Relaxed structures from a DFT study of an adlayer of SiH on Mo(321)

They can include metastable forms and reference structures, such as a clean host or a free molecule. Learned potentials proposed many of the starting structures, and made any amorphous part.

A slab (HMo66Si), relaxed in rev-vdW-DF2 with the first 30 atoms held:
68
Lattice="9.9571 0 0 -1.9914 11.1768 0 0 0 25" pbc="T T F"
Mo 0 0 6
Mo 7.966 1.863 6
Mo 5.974 3.726 6
Mo 3.983 5.588 6
Mo 1.991 7.451 6
Mo 0 9.314 6
Mo 2.987 0.532 6.841
Mo 0.996 2.395 6.841
Mo 8.961 4.258 6.841
Mo 6.97 6.121 6.841
Mo 4.978 7.983 6.841
Mo 2.987 9.846 6.841
Mo 5.974 1.065 7.683
Mo 3.983 2.927 7.683
Mo 1.991 4.79 7.683
Mo 0 6.653 7.683
Mo 7.966 8.516 7.683
Mo 5.974 10.379 7.683
Mo 8.961 1.597 8.525
Mo 6.97 3.46 8.525
Mo 4.978 5.322 8.525
Mo 2.987 7.185 8.525
Mo 0.996 9.048 8.525
Mo -0.996 10.911 8.525
Mo 3.983 0.266 9.366
Mo 1.991 2.129 9.366
Mo 0 3.992 9.366
Mo 7.966 5.854 9.366
Mo 5.974 7.717 9.366
Mo 3.983 9.58 9.366
Mo 6.992 0.787 10.215
Mo 4.993 2.654 10.195
Mo 3.005 4.514 10.218
Mo 1.013 6.382 10.212
Mo -0.977 8.243 10.218
Mo 6.989 10.106 10.224
Mo 8.013 3.164 11.042
Mo 0.038 1.317 11.08
Mo 6.021 5.037 11.074
Mo 4.022 6.899 11.067
Mo 2.028 8.76 11.073
Mo 0.04 10.623 11.071
Mo 3.02 1.846 11.905
Mo 1.043 3.715 11.902
Mo -0.96 5.555 11.921
Mo 7.004 7.428 11.91
Mo 5.017 9.283 11.911
Mo 3.025 11.152 11.901
Mo 5.964 2.399 12.679
Mo 8.008 0.501 12.798
Mo 3.988 4.257 12.754
Mo 2.004 6.123 12.773
Mo 0.014 7.975 12.767
Mo 7.998 9.836 12.787
Mo 1.021 1.08 13.488
Mo 6.922 4.82 13.509
Mo 4.942 6.665 13.486
Mo 2.937 8.515 13.489
Mo 0.993 10.41 13.5
Mo 8.947 2.927 13.561
Mo 2.003 3.446 14.218
Mo -0.012 5.327 14.232
Mo 7.939 7.158 14.223
Mo 5.947 9.016 14.24
Mo 4.011 1.611 14.255
Mo 4.001 10.872 14.259
Si 7.012 1.919 14.914
H 8.487 2.557 15.383

A slab (HMo66Si), relaxed in rev-vdW-DF2 with the first 30 atoms held:
68
Lattice="9.9571 0 0 -1.9914 11.1768 0 0 0 25" pbc="T T F"
Mo 0 0 6
Mo 7.966 1.863 6
Mo 5.974 3.726 6
Mo 3.983 5.588 6
Mo 1.991 7.451 6
Mo 0 9.314 6
Mo 2.987 0.532 6.841
Mo 0.996 2.395 6.841
Mo 8.961 4.258 6.841
Mo 6.97 6.121 6.841
Mo 4.978 7.983 6.841
Mo 2.987 9.846 6.841
Mo 5.974 1.065 7.683
Mo 3.983 2.927 7.683
Mo 1.991 4.79 7.683
Mo 0 6.653 7.683
Mo 7.966 8.516 7.683
Mo 5.974 10.379 7.683
Mo 8.961 1.597 8.525
Mo 6.97 3.46 8.525
Mo 4.978 5.322 8.525
Mo 2.987 7.185 8.525
Mo 0.996 9.048 8.525
Mo -0.996 10.911 8.525
Mo 3.983 0.266 9.366
Mo 1.991 2.129 9.366
Mo 0 3.992 9.366
Mo 7.966 5.854 9.366
Mo 5.974 7.717 9.366
Mo 3.983 9.58 9.366
Mo 6.981 0.79 10.183
Mo 5 2.649 10.219
Mo 3.004 4.522 10.21
Mo 1.012 6.381 10.22
Mo -0.98 8.246 10.234
Mo 6.993 10.1 10.221
Mo 0.047 1.3 11.06
Mo 8.01 3.172 11.072
Mo 6.016 5.035 11.064
Mo 4.018 6.893 11.071
Mo 2.03 8.756 11.072
Mo 0.039 10.621 11.079
Mo 3.046 1.858 11.882
Mo 1.034 3.697 11.916
Mo -0.963 5.556 11.919
Mo 7.009 7.426 11.917
Mo 5.016 9.284 11.902
Mo 3.02 11.158 11.908
Mo 7.947 0.54 12.683
Mo 5.987 2.403 12.754
Mo 4.001 4.26 12.775
Mo 1.999 6.115 12.771
Mo 0.029 7.969 12.794
Mo 8.018 9.828 12.866
Mo 1.003 1.083 13.51
Mo 8.93 2.919 13.535
Mo 6.942 4.793 13.485
Mo 4.922 6.63 13.484
Mo 2.978 8.548 13.496
Mo 1.007 10.396 13.496
Mo 3.979 1.578 14.205
Mo 1.968 3.439 14.228
Mo -0.02 5.289 14.223
Mo 7.918 7.148 14.241
Mo 5.959 9.001 14.232
Mo 4.011 10.928 14.244
Si 9.015 0.161 14.928
H 9.054 0.359 16.422

A slab (H4Mo66Si4), relaxed in rev-vdW-DF2 with the first 30 atoms held:
74
Lattice="9.9571 0 0 -1.9914 11.1768 0 0 0 25" pbc="T T F"
Mo 0 0 6
Mo 7.966 1.863 6
Mo 5.974 3.726 6
Mo 3.983 5.588 6
Mo 1.991 7.451 6
Mo 0 9.314 6
Mo 2.987 0.532 6.841
Mo 0.996 2.395 6.841
Mo 8.961 4.258 6.841
Mo 6.97 6.121 6.841
Mo 4.978 7.983 6.841
Mo 2.987 9.846 6.841
Mo 5.974 1.065 7.683
Mo 3.983 2.927 7.683
Mo 1.991 4.79 7.683
Mo 0 6.653 7.683
Mo 7.966 8.516 7.683
Mo 5.974 10.379 7.683
Mo 8.961 1.597 8.525
Mo 6.97 3.46 8.525
Mo 4.978 5.322 8.525
Mo 2.987 7.185 8.525
Mo 0.996 9.048 8.525
Mo -0.996 10.911 8.525
Mo 3.983 0.266 9.366
Mo 1.991 2.129 9.366
Mo 0 3.992 9.366
Mo 7.966 5.854 9.366
Mo 5.974 7.717 9.366
Mo 3.983 9.58 9.366
Mo 6.963 0.801 10.176
Mo 4.977 2.665 10.202
Mo 3.002 4.522 10.229
Mo 1.004 6.387 10.2
Mo -0.984 8.246 10.2
Mo 6.99 10.106 10.195
Mo 0.056 1.319 11.067
Mo 8.01 3.178 11.059
Mo 6.021 5.041 11.077
Mo 4.031 6.896 11.064
Mo 2.05 8.762 11.078
Mo 0.045 10.634 11.082
Mo 3.034 1.83 11.92
Mo 1.045 3.694 11.922
Mo -0.966 5.535 11.915
Mo 7.033 7.437 11.888
Mo 5.033 9.275 11.904
Mo 3.003 11.143 11.917
Mo 7.952 0.522 12.609
Mo 5.963 2.417 12.703
Mo 1.981 6.131 12.735
Mo -0.022 8.005 12.672
Mo 4.015 4.255 12.848
Mo 7.99 9.861 12.795
Mo 0.956 1.034 13.544
Mo 5.035 6.651 13.517
Mo 8.94 2.886 13.62
Mo 7.016 4.788 13.556
Mo 3.043 8.496 13.596
Mo 1.02 10.385 13.592
Mo 7.918 7.208 14.231
Mo 5.995 9.076 14.246
Mo 3.97 1.571 14.274
Mo 1.967 3.427 14.253
Mo 0.024 5.345 14.302
Mo 4.072 11 14.272
Si 1.023 7.745 14.897
Si 3.198 5.714 14.966
Si 8.664 0.568 15.065
Si 6.803 2.289 15.105
H 0.457 6.513 15.84
H 6.462 2.942 16.427
H 9.106 0.302 16.48
H 3.172 5.786 16.468

A slab (H4Mo66Si4), relaxed in rev-vdW-DF2 with the first 30 atoms held:
74
Lattice="9.9571 0 0 -1.9914 11.1768 0 0 0 25" pbc="T T F"
Mo 0 0 6
Mo 7.966 1.863 6
Mo 5.974 3.726 6
Mo 3.983 5.588 6
Mo 1.991 7.451 6
Mo 0 9.314 6
Mo 2.987 0.532 6.841
Mo 0.996 2.395 6.841
Mo 8.961 4.258 6.841
Mo 6.97 6.121 6.841
Mo 4.978 7.983 6.841
Mo 2.987 9.846 6.841
Mo 5.974 1.065 7.683
Mo 3.983 2.927 7.683
Mo 1.991 4.79 7.683
Mo 0 6.653 7.683
Mo 7.966 8.516 7.683
Mo 5.974 10.379 7.683
Mo 8.961 1.597 8.525
Mo 6.97 3.46 8.525
Mo 4.978 5.322 8.525
Mo 2.987 7.185 8.525
Mo 0.996 9.048 8.525
Mo -0.996 10.911 8.525
Mo 3.983 0.266 9.366
Mo 1.991 2.129 9.366
Mo 0 3.992 9.366
Mo 7.966 5.854 9.366
Mo 5.974 7.717 9.366
Mo 3.983 9.58 9.366
Mo 6.965 0.799 10.181
Mo 4.976 2.676 10.193
Mo 2.998 4.524 10.225
Mo 1.002 6.391 10.207
Mo -0.972 8.236 10.226
Mo 6.979 10.108 10.167
Mo 0.058 1.319 11.081
Mo 8.012 3.176 11.055
Mo 6.015 5.043 11.078
Mo 4.031 6.891 11.077
Mo 2.045 8.77 11.097
Mo 0.053 10.623 11.062
Mo 3.026 1.839 11.919
Mo 1.036 3.686 11.92
Mo -0.964 5.541 11.938
Mo 7.035 7.428 11.886
Mo 5.012 9.271 11.926
Mo 3.042 11.171 11.875
Mo 7.971 0.521 12.623
Mo 5.955 2.416 12.706
Mo 1.966 6.147 12.726
Mo 7.959 9.85 12.696
Mo 4.001 4.259 12.844
Mo 0.039 7.989 12.849
Mo 6.968 4.748 13.539
Mo 5.021 6.666 13.534
Mo 1.06 10.408 13.525
Mo 0.946 0.997 13.601
Mo 8.933 2.883 13.623
Mo 3.032 8.523 13.564
Mo 1.955 3.423 14.233
Mo 7.969 7.141 14.229
Mo 3.954 1.589 14.269
Mo -0.009 5.33 14.278
Mo 6.01 9.102 14.259
Mo 4.069 10.996 14.264
Si 3.079 5.749 14.944
Si -0.861 9.486 14.934
Si 8.49 0.703 15.134
Si 6.704 2.367 15.135
H 6.304 3.055 16.421
H 3.107 5.897 16.443
H -0.872 9.572 16.438
H 9.053 0.392 16.496

A slab (H4Mo66Si4), relaxed in rev-vdW-DF2 with the first 30 atoms held:
74
Lattice="9.9571 0 0 -1.9914 11.1768 0 0 0 25" pbc="T T F"
Mo 0 0 6
Mo 7.966 1.863 6
Mo 5.974 3.726 6
Mo 3.983 5.588 6
Mo 1.991 7.451 6
Mo 0 9.314 6
Mo 2.987 0.532 6.841
Mo 0.996 2.395 6.841
Mo 8.961 4.258 6.841
Mo 6.97 6.121 6.841
Mo 4.978 7.983 6.841
Mo 2.987 9.846 6.841
Mo 5.974 1.065 7.683
Mo 3.983 2.927 7.683
Mo 1.991 4.79 7.683
Mo 0 6.653 7.683
Mo 7.966 8.516 7.683
Mo 5.974 10.379 7.683
Mo 8.961 1.597 8.525
Mo 6.97 3.46 8.525
Mo 4.978 5.322 8.525
Mo 2.987 7.185 8.525
Mo 0.996 9.048 8.525
Mo -0.996 10.911 8.525
Mo 3.983 0.266 9.366
Mo 1.991 2.129 9.366
Mo 0 3.992 9.366
Mo 7.966 5.854 9.366
Mo 5.974 7.717 9.366
Mo 3.983 9.58 9.366
Mo 6.966 0.8 10.183
Mo 4.982 2.662 10.201
Mo 3.009 4.512 10.212
Mo 0.992 6.389 10.183
Mo -0.992 8.251 10.201
Mo 6.991 10.1 10.212
Mo 0.056 1.314 11.07
Mo 8.012 3.182 11.065
Mo 6.02 5.045 11.085
Mo 4.039 6.903 11.07
Mo 2.038 8.77 11.066
Mo 0.045 10.633 11.086
Mo 3.039 1.839 11.913
Mo 1.043 3.678 11.912
Mo -0.974 5.548 11.922
Mo 7.022 7.427 11.913
Mo 5.026 9.266 11.912
Mo 3.008 11.136 11.922
Mo 7.952 0.521 12.615
Mo 1.978 6.109 12.615
Mo 5.96 2.425 12.704
Mo -0.013 8.013 12.706
Mo 4.006 4.272 12.823
Mo 7.989 9.86 12.824
Mo 0.979 1.05 13.546
Mo 4.962 6.639 13.545
Mo 8.961 2.88 13.608
Mo 7.014 4.803 13.573
Mo 2.987 8.469 13.608
Mo 1.039 10.392 13.573
Mo 1.979 3.468 14.24
Mo 5.962 9.056 14.24
Mo 3.979 1.582 14.265
Mo 0.089 5.408 14.276
Mo 7.961 7.172 14.266
Mo 4.071 10.997 14.276
Si 8.73 0.5 15.043
Si 2.756 6.086 15.042
Si 6.835 2.259 15.089
Si 0.861 7.847 15.091
H 6.531 2.903 16.425
H 0.565 8.487 16.43
H 9.103 0.303 16.488
H 3.135 5.888 16.487

A slab (H4Mo66Si4), relaxed in rev-vdW-DF2 with the first 30 atoms held:
74
Lattice="9.9571 0 0 -1.9914 11.1768 0 0 0 25" pbc="T T F"
Mo 0 0 6
Mo 7.966 1.863 6
Mo 5.974 3.726 6
Mo 3.983 5.588 6
Mo 1.991 7.451 6
Mo 0 9.314 6
Mo 2.987 0.532 6.841
Mo 0.996 2.395 6.841
Mo 8.961 4.258 6.841
Mo 6.97 6.121 6.841
Mo 4.978 7.983 6.841
Mo 2.987 9.846 6.841
Mo 5.974 1.065 7.683
Mo 3.983 2.927 7.683
Mo 1.991 4.79 7.683
Mo 0 6.653 7.683
Mo 7.966 8.516 7.683
Mo 5.974 10.379 7.683
Mo 8.961 1.597 8.525
Mo 6.97 3.46 8.525
Mo 4.978 5.322 8.525
Mo 2.987 7.185 8.525
Mo 0.996 9.048 8.525
Mo -0.996 10.911 8.525
Mo 3.983 0.266 9.366
Mo 1.991 2.129 9.366
Mo 0 3.992 9.366
Mo 7.966 5.854 9.366
Mo 5.974 7.717 9.366
Mo 3.983 9.58 9.366
Mo 6.967 0.803 10.181
Mo 4.987 2.667 10.243
Mo 3.007 4.521 10.242
Mo 1.011 6.38 10.204
Mo -0.984 8.234 10.175
Mo 6.965 10.118 10.172
Mo 0.045 1.318 11.052
Mo 8.007 3.174 11.073
Mo 6.015 5.037 11.093
Mo 4.033 6.899 11.081
Mo 2.045 8.767 11.072
Mo 0.059 10.635 11.068
Mo 3.024 1.819 11.935
Mo 1.036 3.674 11.932
Mo -0.962 5.541 11.915
Mo 7.03 7.431 11.887
Mo 5.03 9.306 11.873
Mo 3.023 11.149 11.923
Mo 7.973 9.838 12.624
Mo 7.939 0.551 12.684
Mo -0.006 7.99 12.679
Mo 5.979 2.409 12.778
Mo 1.985 6.128 12.75
Mo 4.034 4.251 12.889
Mo 7.006 4.79 13.512
Mo 5.047 6.697 13.534
Mo 0.93 0.971 13.603
Mo 8.945 2.89 13.55
Mo 3.055 8.539 13.591
Mo 0.965 10.348 13.617
Mo 7.991 7.244 14.229
Mo 3.925 1.553 14.251
Mo 1.963 3.41 14.265
Mo 0.021 5.285 14.259
Mo 6.053 9.14 14.27
Mo 3.971 10.916 14.259
Si 1.022 7.734 14.943
Si 3.171 5.706 14.983
Si 8.685 0.508 15.127
Si -1.484 9.997 15.156
H 8.285 1.196 16.414
H 1.019 7.707 16.448
H 3.207 5.873 16.476
H -0.934 9.773 16.541

A slab (H6Mo66Si6), relaxed in rev-vdW-DF2 with the first 30 atoms held:
78
Lattice="9.9571 0 0 -1.9914 11.1768 0 0 0 25" pbc="T T F"
Mo 0 0 6
Mo 7.966 1.863 6
Mo 5.974 3.726 6
Mo 3.983 5.588 6
Mo 1.991 7.451 6
Mo 0 9.314 6
Mo 2.987 0.532 6.841
Mo 0.996 2.395 6.841
Mo 8.961 4.258 6.841
Mo 6.97 6.121 6.841
Mo 4.978 7.983 6.841
Mo 2.987 9.846 6.841
Mo 5.974 1.065 7.683
Mo 3.983 2.927 7.683
Mo 1.991 4.79 7.683
Mo 0 6.653 7.683
Mo 7.966 8.516 7.683
Mo 5.974 10.379 7.683
Mo 8.961 1.597 8.525
Mo 6.97 3.46 8.525
Mo 4.978 5.322 8.525
Mo 2.987 7.185 8.525
Mo 0.996 9.048 8.525
Mo -0.996 10.911 8.525
Mo 3.983 0.266 9.366
Mo 1.991 2.129 9.366
Mo 0 3.992 9.366
Mo 7.966 5.854 9.366
Mo 5.974 7.717 9.366
Mo 3.983 9.58 9.366
Mo 6.972 0.793 10.184
Mo 4.974 2.662 10.19
Mo 2.99 4.518 10.184
Mo 0.992 6.387 10.189
Mo -0.994 8.244 10.183
Mo 6.966 10.113 10.19
Mo 0.052 1.323 11.072
Mo 8.025 3.186 11.085
Mo 6.027 5.048 11.072
Mo 4.042 6.911 11.085
Mo 2.044 8.774 11.072
Mo 0.059 10.638 11.084
Mo 3.025 1.81 11.908
Mo 1.036 3.664 11.922
Mo -0.958 5.537 11.907
Mo 7.009 7.389 11.923
Mo 5.017 9.262 11.907
Mo 3.027 11.115 11.923
Mo 5.971 2.386 12.634
Mo 1.989 6.111 12.635
Mo 7.963 9.837 12.634
Mo 7.967 0.529 12.688
Mo 3.983 4.255 12.689
Mo 0 7.98 12.687
Mo 0.999 1.042 13.64
Mo 8.953 2.9 13.632
Mo 6.972 4.767 13.64
Mo 4.971 6.626 13.632
Mo 2.99 8.493 13.64
Mo 0.988 10.351 13.633
Mo 4.08 1.654 14.279
Mo 2.045 3.499 14.258
Mo 0.095 5.378 14.277
Mo 8.019 7.224 14.259
Mo 6.071 9.105 14.278
Mo 4.036 10.95 14.259
Si 8.774 0.487 15.143
Si 6.606 2.523 15.136
Si 4.794 4.212 15.142
Si 2.627 6.252 15.135
Si 0.812 7.941 15.14
Si -1.359 9.975 15.133
H 8.61 0.88 16.588
H 6.869 2.465 16.616
H 4.631 4.614 16.584
H 2.878 6.188 16.617
H 0.635 8.324 16.587
H -1.093 9.924 16.613

A slab (H6Mo66Si6), relaxed in rev-vdW-DF2 with the first 30 atoms held:
78
Lattice="9.9571 0 0 -1.9914 11.1768 0 0 0 25" pbc="T T F"
Mo 0 0 6
Mo 7.966 1.863 6
Mo 5.974 3.726 6
Mo 3.983 5.588 6
Mo 1.991 7.451 6
Mo 0 9.314 6
Mo 2.987 0.532 6.841
Mo 0.996 2.395 6.841
Mo 8.961 4.258 6.841
Mo 6.97 6.121 6.841
Mo 4.978 7.983 6.841
Mo 2.987 9.846 6.841
Mo 5.974 1.065 7.683
Mo 3.983 2.927 7.683
Mo 1.991 4.79 7.683
Mo 0 6.653 7.683
Mo 7.966 8.516 7.683
Mo 5.974 10.379 7.683
Mo 8.961 1.597 8.525
Mo 6.97 3.46 8.525
Mo 4.978 5.322 8.525
Mo 2.987 7.185 8.525
Mo 0.996 9.048 8.525
Mo -0.996 10.911 8.525
Mo 3.983 0.266 9.366
Mo 1.991 2.129 9.366
Mo 0 3.992 9.366
Mo 7.966 5.854 9.366
Mo 5.974 7.717 9.366
Mo 3.983 9.58 9.366
Mo 6.98 0.778 10.18
Mo 4.98 2.662 10.183
Mo 2.989 4.522 10.179
Mo 0.986 6.398 10.188
Mo -0.994 8.261 10.203
Mo 6.986 10.108 10.23
Mo 0.039 1.311 11.039
Mo 8.038 3.184 11.084
Mo 6.019 5.053 11.056
Mo 4.033 6.91 11.078
Mo 2.034 8.771 11.082
Mo 0.044 10.633 11.085
Mo 3.044 1.853 11.863
Mo 1.04 3.686 11.915
Mo -0.953 5.565 11.898
Mo 7.005 7.396 11.932
Mo 5.021 9.267 11.922
Mo 3.022 11.12 11.933
Mo 6.019 2.404 12.583
Mo 7.977 0.547 12.738
Mo 3.984 4.254 12.72
Mo 1.993 6.093 12.653
Mo -0.024 8.007 12.713
Mo 7.988 9.833 12.823
Mo 1.03 1.08 13.53
Mo 8.98 2.948 13.596
Mo 6.979 4.777 13.623
Mo 4.928 6.58 13.6
Mo 2.951 8.459 13.637
Mo 1.06 10.386 13.628
Mo 5.959 8.988 14.23
Mo 4.134 1.669 14.29
Mo 2.021 3.485 14.341
Mo 0.084 5.373 14.285
Mo 7.94 7.166 14.271
Mo 4.006 10.96 14.267
Si 9.168 0.106 14.966
Si 6.675 2.408 15.06
Si 4.885 4.114 15.144
Si 0.685 8.03 15.147
Si 2.439 6.341 15.175
Si 2.237 0.949 15.675
H 7.249 2.23 16.442
H 9.079 0.167 16.466
H 0.232 8.588 16.476
H 4.696 4.605 16.555
H 2.962 6.092 16.559
H 1.808 0.656 17.086

A slab (H6Mo66Si6), relaxed in rev-vdW-DF2 with the first 30 atoms held:
78
Lattice="9.9571 0 0 -1.9914 11.1768 0 0 0 25" pbc="T T F"
Mo 0 0 6
Mo 7.966 1.863 6
Mo 5.974 3.726 6
Mo 3.983 5.588 6
Mo 1.991 7.451 6
Mo 0 9.314 6
Mo 2.987 0.532 6.841
Mo 0.996 2.395 6.841
Mo 8.961 4.258 6.841
Mo 6.97 6.121 6.841
Mo 4.978 7.983 6.841
Mo 2.987 9.846 6.841
Mo 5.974 1.065 7.683
Mo 3.983 2.927 7.683
Mo 1.991 4.79 7.683
Mo 0 6.653 7.683
Mo 7.966 8.516 7.683
Mo 5.974 10.379 7.683
Mo 8.961 1.597 8.525
Mo 6.97 3.46 8.525
Mo 4.978 5.322 8.525
Mo 2.987 7.185 8.525
Mo 0.996 9.048 8.525
Mo -0.996 10.911 8.525
Mo 3.983 0.266 9.366
Mo 1.991 2.129 9.366
Mo 0 3.992 9.366
Mo 7.966 5.854 9.366
Mo 5.974 7.717 9.366
Mo 3.983 9.58 9.366
Mo 6.976 0.792 10.159
Mo 4.972 2.667 10.184
Mo 2.983 4.54 10.205
Mo 1.013 6.39 10.232
Mo -0.985 8.252 10.207
Mo 6.987 10.089 10.212
Mo 0.04 1.314 11.012
Mo 8.022 3.198 11.073
Mo 6.012 5.05 11.056
Mo 4.014 6.917 11.096
Mo 2.036 8.764 11.1
Mo 0.037 10.631 11.063
Mo 3.037 1.844 11.867
Mo 1.039 3.688 11.926
Mo -0.946 5.549 11.915
Mo 6.998 7.397 11.932
Mo 5.034 9.297 11.896
Mo 3.021 11.152 11.911
Mo 8.037 0.572 12.635
Mo 6.004 2.388 12.601
Mo 3.957 4.255 12.729
Mo -0.026 7.997 12.728
Mo 7.985 9.833 12.811
Mo 2.01 6.119 12.868
Mo 1.039 1.075 13.525
Mo 4.966 6.618 13.535
Mo 8.921 2.903 13.585
Mo 6.936 4.766 13.619
Mo 3.028 8.547 13.629
Mo 0.993 10.351 13.594
Mo -0.023 5.244 14.241
Mo 5.995 9.01 14.231
Mo 4.119 11.004 14.245
Mo 1.974 3.422 14.342
Mo 7.941 7.184 14.272
Mo 4.127 1.675 14.368
Si 9.06 0.204 14.928
Si 1.049 7.589 14.968
Si 6.54 2.579 15.126
Si 4.736 4.213 15.145
Si 2.176 0.808 15.697
Si 2.287 10.488 15.778
H 9.002 0.328 16.427
H 4.344 4.896 16.435
H 7.123 2.322 16.487
H 1.031 7.673 16.473
H 1.676 0.544 17.088
H 2.043 10.016 17.184

A slab (H8Mo66Si8), relaxed in rev-vdW-DF2 with the first 30 atoms held:
82
Lattice="9.9571 0 0 -1.9914 11.1768 0 0 0 25" pbc="T T F"
Mo 0 0 6
Mo 7.966 1.863 6
Mo 5.974 3.726 6
Mo 3.983 5.588 6
Mo 1.991 7.451 6
Mo 0 9.314 6
Mo 2.987 0.532 6.841
Mo 0.996 2.395 6.841
Mo 8.961 4.258 6.841
Mo 6.97 6.121 6.841
Mo 4.978 7.983 6.841
Mo 2.987 9.846 6.841
Mo 5.974 1.065 7.683
Mo 3.983 2.927 7.683
Mo 1.991 4.79 7.683
Mo 0 6.653 7.683
Mo 7.966 8.516 7.683
Mo 5.974 10.379 7.683
Mo 8.961 1.597 8.525
Mo 6.97 3.46 8.525
Mo 4.978 5.322 8.525
Mo 2.987 7.185 8.525
Mo 0.996 9.048 8.525
Mo -0.996 10.911 8.525
Mo 3.983 0.266 9.366
Mo 1.991 2.129 9.366
Mo 0 3.992 9.366
Mo 7.966 5.854 9.366
Mo 5.974 7.717 9.366
Mo 3.983 9.58 9.366
Mo 6.967 0.79 10.167
Mo 4.971 2.667 10.197
Mo 2.986 4.517 10.194
Mo 0.998 6.389 10.198
Mo -0.991 8.242 10.187
Mo 6.959 10.097 10.177
Mo 0.046 1.315 11.027
Mo 8.026 3.197 11.069
Mo 6.016 5.064 11.068
Mo 4.028 6.923 11.102
Mo 2.033 8.787 11.101
Mo 0.05 10.637 11.054
Mo 3.02 1.804 11.902
Mo 1.04 3.646 11.929
Mo -0.952 5.533 11.89
Mo 7 7.387 11.906
Mo 5.004 9.276 11.911
Mo 3.016 11.14 11.918
Mo 8.029 0.557 12.615
Mo 6.014 2.404 12.601
Mo 7.96 9.825 12.623
Mo 3.974 4.245 12.724
Mo 1.986 6.105 12.652
Mo -0.002 7.963 12.69
Mo 0.946 1.029 13.633
Mo 8.958 2.931 13.618
Mo 6.977 4.771 13.63
Mo 4.963 6.637 13.625
Mo 2.964 8.518 13.74
Mo 0.9 10.326 13.7
Mo 8.014 7.194 14.248
Mo 2.037 3.481 14.347
Mo 0.095 5.32 14.279
Mo 6.054 9.085 14.272
Mo 4.152 11.005 14.262
Mo 4.17 1.686 14.357
Si 8.749 0.46 15.116
Si 6.676 2.494 15.13
Si 2.657 6.188 15.133
Si -1.403 9.801 15.131
Si 4.851 4.174 15.156
Si 0.722 7.824 15.166
Si 2.258 1.044 15.762
Si 2.311 10.538 15.802
H 8.721 0.849 16.571
H 6.968 2.508 16.606
H 4.712 4.609 16.59
H 2.907 6.144 16.616
H 0.64 8.183 16.629
H -1.198 9.895 16.62
H 1.801 0.803 17.171
H 2.037 10.13 17.222

A slab (H8Mo66Si8), relaxed in rev-vdW-DF2 with the first 30 atoms held:
82
Lattice="9.9571 0 0 -1.9914 11.1768 0 0 0 25" pbc="T T F"
Mo 0 0 6
Mo 7.966 1.863 6
Mo 5.974 3.726 6
Mo 3.983 5.588 6
Mo 1.991 7.451 6
Mo 0 9.314 6
Mo 2.987 0.532 6.841
Mo 0.996 2.395 6.841
Mo 8.961 4.258 6.841
Mo 6.97 6.121 6.841
Mo 4.978 7.983 6.841
Mo 2.987 9.846 6.841
Mo 5.974 1.065 7.683
Mo 3.983 2.927 7.683
Mo 1.991 4.79 7.683
Mo 0 6.653 7.683
Mo 7.966 8.516 7.683
Mo 5.974 10.379 7.683
Mo 8.961 1.597 8.525
Mo 6.97 3.46 8.525
Mo 4.978 5.322 8.525
Mo 2.987 7.185 8.525
Mo 0.996 9.048 8.525
Mo -0.996 10.911 8.525
Mo 3.983 0.266 9.366
Mo 1.991 2.129 9.366
Mo 0 3.992 9.366
Mo 7.966 5.854 9.366
Mo 5.974 7.717 9.366
Mo 3.983 9.58 9.366
Mo 6.981 0.788 10.181
Mo 4.985 2.663 10.196
Mo 2.989 4.521 10.179
Mo 0.984 6.39 10.184
Mo -0.997 8.259 10.201
Mo 6.974 10.098 10.221
Mo 0.03 1.316 11.023
Mo 8.024 3.209 11.091
Mo 6.01 5.063 11.083
Mo 4.012 6.917 11.05
Mo 2.032 8.772 11.087
Mo 0.029 10.645 11.05
Mo 3.039 1.84 11.855
Mo 1.041 3.678 11.908
Mo -0.963 5.558 11.895
Mo 6.998 7.398 11.918
Mo 5.016 9.264 11.933
Mo 3.022 11.124 11.91
Mo 6.007 2.391 12.606
Mo 1.989 6.093 12.642
Mo 8.03 0.564 12.695
Mo 3.982 4.229 12.723
Mo 0.011 8.016 12.664
Mo 7.981 9.833 12.815
Mo 1.034 1.081 13.522
Mo 8.979 2.973 13.592
Mo 4.835 6.611 13.622
Mo 0.998 10.379 13.584
Mo 6.959 4.784 13.742
Mo 2.926 8.512 13.711
Mo 8.044 7.186 14.249
Mo 4.119 1.634 14.35
Mo 2.052 3.478 14.341
Mo 0.098 5.356 14.274
Mo 5.965 8.994 14.315
Mo 4.112 10.94 14.258
Si 9.134 0.119 14.955
Si 6.716 2.381 15.058
Si 0.662 7.944 15.116
Si 4.82 4.041 15.169
Si 2.533 6.277 15.184
Si 2.15 0.898 15.702
Si 6.19 6.616 15.729
Si 2.269 10.521 15.8
H 9.066 0.24 16.453
H 7.178 2.202 16.48
H 0.288 8.401 16.505
H 4.613 4.445 16.605
H 2.862 6.189 16.649
H 1.676 0.614 17.099
H 5.805 6.413 17.166
H 2.008 10.087 17.213
